Relaxed surfaces of K2HfSi3O9 (P63/m)

Miller indices refer to the conventional cell with roughly a = 6.9 Å, c = 10.2 Å. A slab's termination, or an adsorbate's site, needn't be the most stable one. Unless it was free, the lattice is the bulk crystal's, which may come from another functional.

A (10-10) slab (4 Hf, 8 K, 36 O and 12 Si atoms), relaxed in r2SCAN:
60
Lattice="6.9134 0 0 0 10.1964 0 0 0 27.3493" pbc="T T F"
O 5.214 7.647 8.006
O 0.065 2.549 8.655
K 0 5.662 8.707
Si 3.812 7.647 8.663
K 0 9.632 8.707
O 2.988 6.322 8.985
O 2.988 8.972 8.985
O 4.751 1.198 9.419
O 4.751 3.9 9.419
Si 5.572 2.549 9.588
Si 1.029 2.549 10.022
O 1.824 1.181 10.225
O 1.824 3.917 10.225
Hf 3.504 0.048 10.572
Hf 3.504 5.05 10.572
O 5.14 6.291 10.834
O 5.14 9.003 10.834
O 6.554 2.549 10.982
O 0.409 7.647 11.162
Si 5.707 7.647 11.454
O 2.518 6.271 11.949
O 2.518 9.023 11.949
Si 1.728 7.647 12.137
O 4.048 1.179 12.213
O 4.048 3.92 12.213
K 6.865 0.579 12.824
K 6.865 4.519 12.824
Si 3.805 2.549 12.995
O 5.507 7.647 13.086
O 2.29 2.549 13.649
O 1.167 7.647 13.701
O 4.863 2.549 14.264
Si 6.565 7.647 14.354
K 3.505 5.677 14.525
K 3.505 9.617 14.525
O 6.322 6.277 15.137
O 6.322 9.018 15.137
Si 1.729 2.549 15.212
O 0.939 1.173 15.4
O 0.939 3.925 15.4
Si 4.664 2.549 15.896
O 3.047 2.549 16.188
O 3.816 7.647 16.368
O 5.23 1.193 16.516
O 5.23 3.905 16.516
Hf 6.866 5.146 16.777
Hf 6.866 10.148 16.777
O 1.633 6.28 17.124
O 1.633 9.015 17.124
Si 2.427 7.647 17.327
Si 4.798 7.647 17.761
O 5.619 6.296 17.931
O 5.619 8.999 17.931
O 0.469 1.224 18.364
O 0.469 3.874 18.364
K 3.457 0.564 18.643
K 3.457 4.534 18.643
Si 6.558 2.549 18.686
O 3.392 7.647 18.695
O 5.156 2.549 19.343
